Relaxed point defects in Al4Zn4Ag3LiMg4O16 (P1)

Each is one defect in a periodic cell, named by the atoms that it adds and removes. Nearby atoms may have rearranged, and its site needn't be the most stable one. Unless it was free, the lattice is the bulk crystal's, which may come from another functional.

Al in place of one O atom (Ag6Al9Li2Mg8O31Zn8, charge -3), loosely relaxed in r2SCAN:
64
Lattice="6.627 -0.3018 7.578 6.6327 7.5982 0.0049 -6.6747 7.5883 0.0044" pbc="T T T"
Ag -2.565 6.772 0.185
O -3.993 10.167 0.169
O -1.049 10.151 0.174
O -0.923 2.527 0.414
O 2.541 10.15 0.435
O 2.152 5.811 0.686
Al 0.795 6.932 0.707
O -0.559 13.38 0.688
Al 0.769 14.543 0.72
Ag 4.135 6.976 0.835
O -0.484 5.822 1.116
Al -2.526 10.015 1.135
Li 0.943 2.386 1.198
Li 0.627 9.911 1.223
Al 4.135 10.242 1.241
O 2.03 13.405 1.177
O 7.574 8.225 1.939
O 4.162 3.945 2.016
O 0.707 8.179 1.964
O -2.548 8.541 2.126
O 4.109 8.823 2.244
Mg 5.805 4.927 2.443
O 4.133 11.609 2.353
Zn 2.507 4.921 2.486
Mg -0.777 4.889 2.758
Zn 2.384 12.433 2.843
Mg 2.354 8.385 2.936
Zn 5.923 8.468 2.921
O 0.675 11.365 2.944
O 0.919 3.839 2.959
Mg 2.484 0.334 3.099
Zn -0.878 7.953 3.126
O 5.585 6.621 3.348
O 2.755 6.602 3.419
O -1.112 6.258 4.091
O 2.668 13.866 4.114
Ag 4.07 2.925 4.255
Al 4.199 6.708 4.438
O 8.794 9.221 4.546
O 2.04 9.442 4.485
O 6.137 9.596 4.461
Al 0.642 10.475 4.485
Al 7.615 10.524 4.482
Ag 4.036 10.571 4.532
O -0.65 9.29 4.56
Al 4.1 13.803 5.126
Ag 1.859 5.916 5.535
Ag 6.494 5.857 5.461
O 4.165 8.116 5.514
Al 4.133 4.708 5.838
O 7.533 3.757 5.991
O 7.391 11.34 6.039
O 4.072 12.308 6.074
O 10.778 7.612 6.203
Zn 2.404 8.568 6.245
Mg 5.883 8.694 6.187
Mg 5.795 1.037 6.371
Zn 9.095 8.604 6.395
O 0.733 7.587 6.795
O 7.418 7.607 6.802
Zn 5.708 11.698 6.926
Mg 9.135 4.102 6.982
Zn 5.889 4.089 7.276
Mg 8.774 11.658 7.411

Al in place of one O atom (Ag6Al9Li2Mg8O31Zn8, charge +2, atomic moments summing to 0.7 μB), loosely relaxed in r2SCAN:
64
Lattice="6.627 -0.3018 7.578 6.6327 7.5982 0.0049 -6.6747 7.5883 0.0044" pbc="T T T"
O -0.963 10.208 0.201
O 2.631 10.199 0.202
O -3.867 10.307 0.296
O -1.059 2.87 0.446
Ag -2.537 6.799 0.587
Ag 4.181 6.988 0.604
O -0.515 5.786 0.688
Al 0.853 6.889 0.662
O 2.212 5.767 0.757
O -0.537 13.389 0.801
O 2.114 13.379 0.752
Al 0.791 14.556 0.814
Li 0.909 2.122 1.011
Li 0.827 9.917 1.235
Al -2.393 10.064 1.261
Al 4.029 10.127 1.291
O 0.846 8.034 2.02
O -2.431 8.538 2.148
Mg -0.883 4.614 2.18
O 4.103 8.629 2.227
Zn 2.652 4.752 2.315
O 7.551 8.001 2.26
O 4.27 3.784 2.434
O 3.986 11.482 2.387
Mg 5.881 4.866 2.501
Zn 2.372 12.519 2.581
O 0.795 11.351 2.897
O 0.85 3.957 3.104
Mg 2.475 8.026 3.122
Zn -0.8 8.121 3.1
Zn 5.793 8.082 3.129
Mg 2.644 0.488 3.205
O 5.385 6.266 3.781
O -0.903 5.895 3.874
O 2.508 6.044 3.936
O 2.874 13.874 3.917
Al 0.794 5.311 4.344
Al 7.535 10.319 4.448
Al 0.793 10.494 4.444
Ag 4.138 10.523 4.53
O 2.397 1.87 4.589
O 2.149 9.341 4.58
O 6.13 9.339 4.615
O -0.66 9.473 4.618
Ag 4.186 3.468 4.899
Al 4.076 6.065 4.925
Ag 7.429 6.123 4.959
Al 4.265 13.696 4.98
Ag 0.682 7.475 5.199
O 7.463 11.675 5.689
O 7.514 3.916 5.885
O 4.114 7.493 5.975
O 10.919 7.58 5.991
O 4.164 12.286 6.041
Zn 9.18 8.485 6.344
Mg 5.808 8.51 6.351
Mg 5.663 1.286 6.521
Zn 2.619 8.682 6.457
Zn 5.736 4.259 6.762
O 7.488 7.575 6.783
Mg 9.153 4.146 6.916
Mg 2.368 4.078 7
Zn 5.794 11.727 6.986
O 0.719 8.027 7.265

Al in place of one O atom (Ag6Al9Li2Mg8O31Zn8, charge +4, atomic moments summing to 0.6 μB), loosely relaxed in r2SCAN:
64
Lattice="6.627 -0.3018 7.578 6.6327 7.5982 0.0049 -6.6747 7.5883 0.0044" pbc="T T T"
O 2.553 10.25 0.075
O -1.139 2.657 0.171
O -4.061 10.237 0.247
O -1.077 10.248 0.219
O 2.503 5.92 0.515
O 5.712 5.942 0.632
O -0.379 5.771 0.707
Ag -2.6 6.785 0.659
Al 0.97 6.838 0.706
Al 0.617 14.541 0.66
O 1.856 13.331 0.777
Al 3.997 10.261 1.131
Li 0.707 2.362 1.205
Li 0.838 10.006 1.24
Al -2.576 10.14 1.202
O 0.829 8.087 1.91
O 7.413 8.059 2.033
Ag 4.4 7.159 2.061
O -2.543 8.631 2.107
O 4.045 11.76 2.076
O 4.138 3.982 2.234
Mg -0.819 4.898 2.409
O 3.731 9.058 2.355
Mg 5.861 4.815 2.508
Zn 2.303 12.501 2.532
Zn 2.435 4.794 2.59
O 0.794 3.778 2.832
O 0.751 11.309 2.831
Mg 2.503 0.48 3.001
Zn -0.869 8.125 2.988
Mg 2.235 8.278 3.315
Zn 6.255 8.014 3.535
O -1.176 6.295 3.759
O 2.761 6.36 3.772
O 2.573 13.911 3.931
O 5.592 6.209 3.968
Ag 4.109 10.594 4.198
Ag 4.099 3.019 4.441
Al 7.469 10.532 4.397
Al 0.672 10.564 4.434
O 8.79 9.345 4.481
O -0.645 9.381 4.51
O 6.067 9.485 4.706
O 2.101 9.594 4.784
Al 4.076 13.75 4.79
Al 4.087 6.17 4.973
Ag 0.778 6.257 4.99
Ag 7.515 6.474 5.535
O 7.311 4.14 5.767
O 7.456 11.632 5.77
O 4.019 4.729 5.986
O 4.024 7.567 6.043
O 4.08 12.4 6.055
O 10.776 7.363 6.219
Zn 9.129 8.654 6.249
Mg 5.744 1.066 6.294
Zn 2.358 8.526 6.438
Mg 5.556 8.644 6.37
Mg 8.978 3.907 6.722
O 0.643 7.634 6.81
Zn 5.859 11.546 6.78
Zn 5.697 4.149 6.898
Mg 2.378 4.19 6.934
Al 10.739 6.016 7.392

Al in place of one O atom (Ag6Al9Li2Mg8O31Zn8, charge -2, atomic moments summing to 0.5 μB), loosely relaxed in r2SCAN:
64
Lattice="6.627 -0.3018 7.578 6.6327 7.5982 0.0049 -6.6747 7.5883 0.0044" pbc="T T T"
Ag -2.522 6.745 0.176
O -4.009 10.197 0.192
O -1.056 10.197 0.206
O -0.926 2.547 0.364
O 2.576 10.155 0.408
O 2.161 5.824 0.683
Al 0.798 6.94 0.703
O -0.54 13.378 0.729
Al 0.781 14.546 0.717
Ag 4.145 6.973 0.802
O -0.469 5.806 1.085
O 2.084 13.427 1.119
Li 0.928 2.382 1.227
Li 0.607 9.92 1.244
Al -2.54 10.031 1.16
Al 4.159 10.217 1.237
O 0.701 8.186 1.954
O 7.54 8.195 1.962
O 4.142 3.936 2.089
O -2.555 8.536 2.114
O 4.137 8.793 2.24
O 4.139 11.605 2.316
Zn 2.476 4.924 2.474
Mg 5.791 4.917 2.458
Mg -0.781 4.894 2.737
Zn 2.406 12.444 2.812
Mg 2.351 8.393 2.903
O 0.691 11.381 2.923
O 0.903 3.828 2.954
Zn 5.915 8.396 2.976
Mg 2.486 0.338 3.094
Zn -0.884 7.959 3.115
O 2.727 6.611 3.418
O 5.537 6.549 3.499
O -1.114 6.261 4.068
O 2.66 13.862 4.099
Ag 4.06 2.895 4.292
Al 4.099 6.757 4.5
O 8.779 9.221 4.537
O -0.624 9.299 4.542
O 2.073 9.442 4.468
O 6.116 9.571 4.479
Al 0.673 10.475 4.455
Al 7.588 10.511 4.472
Ag 4.047 10.595 4.513
Al 4.1 13.804 5.104
Ag 1.844 5.872 5.516
Ag 6.556 5.884 5.463
O 4.155 8.108 5.614
Al 4.146 4.672 5.848
O 7.568 3.782 5.948
O 7.372 11.356 6.023
O 4.08 12.318 6.065
O 10.781 7.611 6.184
Mg 5.876 8.733 6.231
Mg 5.807 1.022 6.342
Zn 2.376 8.621 6.26
Zn 9.095 8.586 6.377
O 0.754 7.575 6.788
O 7.405 7.624 6.804
Zn 5.696 11.722 6.935
Mg 9.149 4.121 6.975
Zn 5.983 4.08 7.232
Mg 8.705 11.634 7.422

Al in place of one Li atom (Ag6Al9LiMg8O32Zn8, charge +2), loosely relaxed in r2SCAN:
64
Lattice="6.627 -0.3018 7.578 6.6327 7.5982 0.0049 -6.6747 7.5883 0.0044" pbc="T T T"
O -1.203 10.283 0.167
O 2.805 10.278 0.167
O -0.777 2.617 0.408
O 2.417 2.656 0.413
Ag 4.114 6.976 0.633
Ag -2.517 6.966 0.662
Al 0.805 6.954 0.718
Al 0.792 14.521 0.697
O -0.536 5.809 0.795
O 2.136 5.794 0.785
O -0.564 13.424 0.806
O 2.137 13.409 0.795
Li 0.792 9.941 1.24
Al 4.186 10.137 1.25
Al 0.818 2.355 1.27
Al -2.583 10.136 1.254
O 7.483 8.271 1.983
O 0.812 8.092 2.073
O -2.559 8.67 2.216
O 4.129 8.668 2.214
O 4.125 3.957 2.28
O 4.155 11.545 2.28
Mg -0.831 4.921 2.498
Mg 5.837 4.876 2.491
Zn 2.489 4.952 2.519
Zn 2.419 12.434 2.531
O 0.788 3.543 2.699
O 0.778 11.355 2.875
Zn -0.861 8.103 3.131
Mg 2.465 8.103 3.143
Mg 2.53 0.458 3.174
Zn 5.727 8.071 3.19
O -1.14 6.263 3.879
O 2.723 6.29 3.907
O 5.512 6.256 3.868
O 2.71 13.851 3.89
Al 7.444 10.444 4.427
Al 0.786 10.486 4.422
Ag 4.114 3.013 4.482
Ag 4.104 10.629 4.485
O -0.601 9.418 4.577
O 2.168 9.403 4.576
O 6.05 9.401 4.566
O 8.817 9.378 4.551
Al 4.13 6.18 4.981
Al 4.104 13.771 4.985
Ag 0.773 6.194 5.111
Ag 7.453 6.197 5.123
O 7.449 11.537 5.822
O 7.469 3.913 5.88
O 4.135 4.742 6.026
O 4.12 7.61 6.03
O 10.795 7.614 6.026
O 4.077 12.336 6.037
Mg 5.792 1.038 6.314
Zn 2.445 8.551 6.304
Mg 5.762 8.638 6.346
Zn 9.115 8.599 6.359
Mg 2.459 4.157 6.947
Mg 9.092 4.183 6.947
Zn 5.842 4.274 6.88
O 0.765 7.717 6.895
O 7.416 7.695 6.874
Zn 5.785 11.776 6.924

Al in place of one Ag atom (Ag5Al9Li2Mg8O32Zn8, charge +2), loosely relaxed in r2SCAN:
64
Lattice="6.627 -0.3018 7.578 6.6327 7.5982 0.0049 -6.6747 7.5883 0.0044" pbc="T T T"
O -1.058 2.67 0.207
O 2.68 10.277 0.223
O -3.957 10.285 0.26
O -1.074 10.277 0.259
O -0.542 5.803 0.744
Ag -2.531 6.911 0.674
Al 0.831 6.923 0.688
Ag 4.146 7.016 0.655
O 2.146 13.378 0.729
Al 0.791 14.522 0.691
O 2.19 5.786 0.754
O -0.579 13.396 0.754
Li 0.833 2.342 1.207
Li 0.804 9.976 1.218
Al 4.129 10.156 1.245
Al -2.517 10.11 1.262
O 0.793 8.069 2.054
O 7.498 8.073 2.058
O -2.538 8.664 2.263
O 4.111 8.698 2.255
O 4.127 11.547 2.322
Mg 5.869 4.898 2.447
Mg -0.811 4.888 2.491
Zn 2.38 4.907 2.489
Zn 2.411 12.473 2.519
O 4.165 3.757 2.641
O 0.815 3.766 2.859
O 0.767 11.361 2.867
Zn -0.864 8.053 3.073
Mg 2.441 8.099 3.147
Zn 5.816 8.096 3.11
Mg 2.487 0.501 3.155
O 5.518 6.25 3.81
O 2.726 6.279 3.837
O -1.128 6.283 3.859
O 2.711 13.894 3.88
Al 4.136 3.006 4.297
Al 0.705 10.531 4.422
Al 7.531 10.526 4.418
O 2.566 2.118 4.515
Ag 4.122 10.47 4.47
O 5.711 2.139 4.553
O 1.982 9.336 4.597
O 6.25 9.339 4.592
Al 4.131 6.117 4.879
Al 4.11 13.761 4.955
Ag 0.801 6.196 5.112
Ag 7.427 6.2 5.078
O 4.101 4.376 5.558
O 7.461 3.95 5.86
O 7.461 11.534 5.855
O 4.143 7.486 6.024
O 10.794 7.622 5.986
O 4.1 12.291 5.955
Mg 5.793 1.055 6.332
Zn 2.48 8.587 6.377
Mg 5.787 8.609 6.357
Zn 9.158 8.583 6.43
O 7.47 7.679 6.849
Mg 2.454 4.121 6.915
Zn 5.852 4.129 6.946
Mg 9.119 4.143 6.909
O 0.758 7.69 6.853
Zn 5.79 11.753 6.883

Zn in place of one Ag atom (Ag11Al16Li4Mg16O64Zn17, charge +1), relaxed in r2SCAN:
128
Lattice="-6.606 -7.2914 -7.5826 -6.7013 7.2814 7.5821 -6.648 7.8951 -7.5733" pbc="T T T"
O -12.407 1.088 -13.077
Mg -10.773 1.116 -11.985
O -10.501 -0.681 -11.262
Al -12.395 3.537 -10.722
Ag -15.783 3.554 -10.682
O -13.712 2.391 -10.576
O -10.856 2.601 -10.601
Al -9.112 -0.793 -10.173
O -9.145 5.111 -9.404
O -12.436 4.561 -9.286
O -15.8 5.317 -9.154
O -9.128 -2.234 -9.135
O -9.105 0.654 -9.147
Mg -14.096 1.643 -8.812
Zn -10.771 1.616 -8.77
O -12.443 0.677 -8.306
Zn -7.439 -2.844 -8.224
Mg -10.799 4.742 -8.219
Zn -14.105 4.768 -8.221
Zn -7.454 4.764 -8.226
O -7.659 -4.649 -7.365
O -14.32 2.967 -7.362
O -10.598 2.978 -7.358
O -7.675 2.974 -7.366
Al -12.448 -0.368 -6.874
Ag -9.135 -0.331 -6.919
Al -19.124 7.225 -6.858
Al -12.473 7.225 -6.859
Ag -15.813 7.253 -6.901
Ag -9.162 7.259 -6.863
O -11.106 -1.506 -6.803
O -7.152 -1.492 -6.799
O -17.782 6.09 -6.786
O -13.827 6.106 -6.781
O -11.114 6.092 -6.823
O -7.186 6.11 -6.813
Li -5.806 -4.936 -6.372
Li -12.471 2.656 -6.361
Li -5.811 2.657 -6.361
Al -9.135 2.852 -6.357
O -12.444 0.778 -5.521
O -5.792 0.78 -5.52
O -12.485 8.372 -5.493
O -9.147 1.389 -5.364
O -9.119 -3.35 -5.286
O -15.793 4.261 -5.297
O -9.139 4.263 -5.31
O -15.826 8.987 -5.311
O -9.173 8.991 -5.319
Mg -7.437 -2.388 -5.078
Mg -14.101 5.196 -5.066
Zn -10.862 5.163 -5.05
Mg -7.442 5.191 -5.081
Zn -10.826 -2.413 -5.044
Zn -17.511 5.166 -5.034
O -5.808 -3.502 -4.695
O -12.493 4.073 -4.675
O -5.833 4.075 -4.674
Mg -10.795 0.8 -4.427
Zn -7.464 0.808 -4.445
Mg -4.138 0.807 -4.442
Zn -14.141 8.397 -4.439
Mg -10.831 8.393 -4.416
Zn -7.482 8.399 -4.444
O -10.525 -1.003 -3.684
O -7.758 -1.02 -3.7
O -3.876 -1.01 -3.722
O -14.431 6.589 -3.696
O -10.548 6.586 -3.702
O -7.776 6.57 -3.717
Zn -15.826 10.852 -3.229
Al -12.487 3.18 -3.137
Al -5.813 3.183 -3.136
Ag -15.813 3.314 -3.109
Ag -9.159 3.314 -3.117
Al -12.548 10.824 -3.139
O -13.869 2.095 -2.994
O -11.104 2.098 -2.993
O -7.204 2.114 -2.989
O -4.438 2.086 -2.999
O -11.238 9.668 -2.995
O -14.088 9.892 -3.009
Al -2.48 -1.163 -2.657
Al -9.136 -1.107 -2.59
Al -9.158 6.496 -2.612
Ag -5.823 -1.076 -2.47
Ag -12.486 6.462 -2.475
Ag -5.85 6.461 -2.477
O -12.48 4.221 -1.701
O -5.815 4.221 -1.697
O -12.502 11.845 -1.7
O -9.177 5.055 -1.568
O -9.152 7.939 -1.579
O -2.478 0.196 -1.524
O -9.133 0.312 -1.52
Mg -14.158 1.295 -1.235
Zn -10.801 1.327 -1.192
Zn -4.134 1.282 -1.214
Mg -7.492 1.356 -1.21
Mg -14.16 8.941 -1.232
Zn -10.833 8.912 -1.202
O -12.487 0.38 -0.699
O -5.847 0.388 -0.695
Zn -7.481 4.47 -0.673
O -12.531 7.962 -0.723
Mg -10.839 4.448 -0.643
Mg -4.177 4.435 -0.615
Mg -10.858 12.045 -0.613
O -3.968 2.647 0.225
O -10.651 10.264 0.231
O -10.617 2.7 0.275
O -7.711 2.695 0.268
Ag -9.182 6.996 0.637
Al -12.504 6.918 0.707
O -11.137 5.79 0.767
O -7.217 5.81 0.77
Li -5.831 2.351 1.213
Al -2.509 2.543 1.229
Al -9.18 10.149 1.222
Al -9.164 2.55 1.268
O -9.194 8.682 2.214
O -9.163 3.842 2.527
Zn -10.908 4.888 2.502
Mg -7.462 4.897 2.471
O -5.872 3.785 2.888
Zn -7.513 8.099 3.12
O -7.797 6.253 3.841
Ag -5.871 6.206 5.108

Li in place of one Mg atom (Ag12Al16Li5Mg15O64Zn16, charge -1), relaxed in r2SCAN:
128
Lattice="-6.606 -7.2914 -7.5826 -6.7013 7.2814 7.5821 -6.648 7.8951 -7.5733" pbc="T T T"
O -12.418 1.081 -13.103
Mg -10.77 1.099 -12.017
O -10.493 -0.704 -11.278
Al -12.45 3.494 -10.717
Ag -15.793 3.613 -10.687
O -13.84 2.408 -10.602
O -11.09 2.381 -10.602
Al -9.112 -0.792 -10.176
O -12.471 4.514 -9.294
O -9.091 5.364 -9.154
O -9.126 -2.24 -9.137
O -9.115 0.626 -9.125
O -15.801 5.344 -9.141
Mg -14.105 1.648 -8.822
Zn -10.782 1.692 -8.771
O -12.474 0.666 -8.302
Zn -7.43 -2.823 -8.222
Li -10.825 4.746 -8.168
Zn -14.065 4.763 -8.227
Zn -7.476 4.763 -8.232
O -7.645 -4.63 -7.368
O -14.327 2.956 -7.358
O -10.63 2.932 -7.293
O -7.665 2.964 -7.346
Ag -9.173 7.2 -6.962
Al -12.451 -0.36 -6.87
Ag -9.134 -0.305 -6.918
Al -19.123 7.213 -6.869
Al -12.468 7.224 -6.864
Ag -15.809 7.264 -6.92
O -11.102 -1.495 -6.8
O -7.153 -1.482 -6.788
O -17.771 6.085 -6.801
O -13.84 6.117 -6.787
O -11.124 6.128 -6.768
O -7.159 6.1 -6.781
Li -5.793 -4.941 -6.367
Li -12.425 2.686 -6.399
Li -5.822 2.658 -6.365
Al -9.15 2.86 -6.361
O -12.44 0.783 -5.516
O -5.785 0.787 -5.512
O -12.486 8.389 -5.512
O -15.828 8.982 -5.36
O -9.167 8.975 -5.374
O -9.114 -3.335 -5.312
O -9.125 1.391 -5.347
O -9.128 4.242 -5.267
O -15.789 4.254 -5.307
Mg -7.419 -2.397 -5.071
Mg -14.097 5.2 -5.081
Zn -10.852 5.166 -5.1
Mg -7.45 5.192 -5.077
Zn -10.832 -2.422 -5.049
Zn -17.507 5.164 -5.048
O -5.812 -3.524 -4.701
O -12.495 4.085 -4.669
O -5.831 4.083 -4.676
Mg -10.816 8.369 -4.457
Zn -7.492 8.394 -4.463
Mg -10.784 0.807 -4.444
Zn -7.457 0.804 -4.444
Mg -4.136 0.805 -4.425
Zn -14.146 8.408 -4.444
O -10.515 -1.001 -3.7
O -7.74 -1.021 -3.702
O -3.86 -0.991 -3.706
O -14.436 6.572 -3.703
O -10.543 6.578 -3.687
O -7.777 6.567 -3.704
Al -12.472 3.198 -3.14
Al -5.818 3.199 -3.136
Ag -15.81 3.318 -3.115
Ag -9.159 3.317 -3.104
Al -12.498 10.774 -3.139
O -13.855 2.121 -3.003
O -11.105 2.097 -3.009
O -7.195 2.119 -2.997
O -4.445 2.111 -3.007
O -13.893 9.715 -2.998
O -11.128 9.673 -3.023
Ag -15.89 10.942 -3.044
Al -9.126 -1.108 -2.606
Al -2.477 -1.104 -2.603
Al -9.158 6.487 -2.598
Ag -12.488 6.48 -2.485
Ag -5.836 6.491 -2.471
Ag -5.776 -1.191 -2.416
O -12.468 4.231 -1.695
O -5.816 4.236 -1.697
O -12.48 11.809 -1.699
O -9.132 0.317 -1.554
O -2.476 0.341 -1.571
O -9.174 5.047 -1.549
O -9.153 7.909 -1.541
Mg -14.135 1.328 -1.243
Zn -10.81 1.304 -1.219
Mg -7.483 1.333 -1.236
Zn -4.157 1.299 -1.212
Mg -14.173 8.936 -1.228
Zn -10.834 8.902 -1.221
O -12.495 0.355 -0.723
O -5.847 0.382 -0.713
O -12.524 7.959 -0.712
Mg -10.833 4.445 -0.612
Zn -7.479 4.464 -0.639
Mg -4.179 4.452 -0.613
Mg -10.85 12.035 -0.62
O -10.632 2.66 0.225
O -7.7 2.661 0.217
O -3.973 2.671 0.225
O -10.654 10.255 0.229
Al -12.499 6.922 0.716
Ag -9.183 6.964 0.667
O -11.152 5.79 0.783
O -7.2 5.805 0.79
Li -5.843 2.349 1.209
Al -9.164 2.549 1.221
Al -2.505 2.546 1.216
Al -9.181 10.139 1.216
O -9.198 8.685 2.223
O -9.163 3.953 2.272
Zn -10.882 4.862 2.547
Mg -7.478 4.897 2.507
O -5.864 3.776 2.898
Zn -7.508 8.11 3.121
O -7.8 6.288 3.857
Ag -5.87 6.156 5.089

Li in place of one Zn atom (Ag12Al16Li5Mg16O64Zn15, charge -1), relaxed in r2SCAN:
128
Lattice="-6.606 -7.2914 -7.5826 -6.7013 7.2814 7.5821 -6.648 7.8951 -7.5733" pbc="T T T"
O -12.398 1.105 -13.09
Mg -10.756 1.114 -12.009
O -10.49 -0.691 -11.265
Al -12.443 3.486 -10.722
Ag -15.785 3.609 -10.689
O -13.827 2.404 -10.594
O -11.061 2.408 -10.584
Al -9.102 -0.791 -10.174
O -12.451 4.52 -9.279
O -9.203 5.362 -9.157
O -9.128 -2.239 -9.136
O -9.088 0.628 -9.122
O -15.804 5.341 -9.138
Mg -14.104 1.635 -8.821
Zn -10.763 1.63 -8.786
O -12.461 0.669 -8.293
Zn -7.433 -2.827 -8.223
Mg -10.791 4.745 -8.199
Zn -14.112 4.757 -8.232
Li -7.437 4.753 -8.188
O -7.649 -4.629 -7.368
O -14.317 2.957 -7.361
O -7.654 2.931 -7.302
O -10.609 2.964 -7.331
Ag -9.106 7.181 -6.955
Al -12.451 -0.366 -6.864
Ag -9.137 -0.307 -6.912
Al -19.129 7.216 -6.856
Al -12.472 7.216 -6.87
Ag -15.797 7.269 -6.916
O -11.103 -1.497 -6.795
O -7.155 -1.483 -6.793
O -17.752 6.108 -6.785
O -13.828 6.095 -6.795
O -11.13 6.089 -6.79
O -7.153 6.123 -6.772
Li -5.791 -4.94 -6.373
Li -12.463 2.651 -6.363
Li -5.863 2.673 -6.394
Al -9.118 2.844 -6.355
O -12.453 0.781 -5.511
O -5.799 0.786 -5.513
O -12.465 8.363 -5.52
O -15.813 8.987 -5.357
O -9.166 8.97 -5.378
O -9.118 -3.337 -5.314
O -9.172 1.382 -5.334
O -9.151 4.238 -5.271
O -15.791 4.253 -5.304
Mg -7.427 -2.397 -5.081
Mg -14.103 5.192 -5.08
Mg -7.451 5.186 -5.12
Zn -10.841 -2.428 -5.037
Zn -17.512 5.174 -5.046
Zn -10.852 5.162 -5.047
O -5.813 -3.511 -4.684
O -12.498 4.076 -4.675
O -5.83 4.092 -4.666
Zn -7.477 0.812 -4.459
Zn -7.483 8.381 -4.476
Mg -10.81 0.791 -4.417
Mg -4.144 0.82 -4.44
Zn -14.133 8.4 -4.443
Mg -10.806 8.377 -4.449
O -10.537 -1.009 -3.689
O -7.761 -1.025 -3.709
O -3.879 -0.976 -3.717
O -14.434 6.562 -3.711
O -10.542 6.581 -3.689
O -7.778 6.557 -3.709
Al -12.479 3.194 -3.135
Al -5.824 3.203 -3.136
Ag -15.814 3.317 -3.112
Ag -9.159 3.313 -3.103
Al -12.486 10.787 -3.128
O -13.86 2.118 -2.998
O -11.111 2.1 -3
O -7.198 2.115 -3.001
O -4.449 2.114 -3.009
O -13.867 9.694 -3.007
O -11.114 9.671 -3.029
Ag -15.791 10.95 -3.048
Al -9.146 -1.11 -2.605
Al -2.5 -1.11 -2.6
Al -9.152 6.484 -2.6
Ag -5.813 -1.128 -2.489
Ag -12.497 6.487 -2.474
Ag -5.845 6.485 -2.483
O -12.471 4.234 -1.698
O -5.819 4.236 -1.692
O -12.465 11.806 -1.713
O -9.132 0.315 -1.554
O -2.49 0.337 -1.567
O -9.174 5.045 -1.55
O -9.148 7.906 -1.543
Mg -14.138 1.314 -1.236
Zn -10.812 1.3 -1.209
Mg -7.483 1.331 -1.239
Zn -4.157 1.308 -1.219
Zn -10.831 8.916 -1.222
Mg -14.152 8.98 -1.206
O -12.489 0.373 -0.71
O -5.844 0.362 -0.72
O -12.51 7.957 -0.716
Mg -10.834 4.448 -0.614
Zn -7.48 4.461 -0.635
Mg -4.181 4.451 -0.61
Mg -10.889 12.043 -0.614
O -10.625 2.668 0.225
O -7.693 2.654 0.216
O -3.979 2.666 0.224
O -10.646 10.257 0.23
Al -12.502 6.926 0.714
Ag -9.185 6.964 0.667
O -11.154 5.792 0.779
O -7.201 5.803 0.795
Li -5.841 2.344 1.216
Al -2.509 2.543 1.214
Al -9.158 2.552 1.22
Al -9.181 10.142 1.216
O -9.195 8.686 2.22
O -9.165 3.958 2.269
Zn -10.877 4.871 2.538
Mg -7.473 4.892 2.518
O -5.864 3.761 2.881
Zn -7.521 8.092 3.14
O -7.818 6.279 3.868
Ag -5.907 6.088 5.168
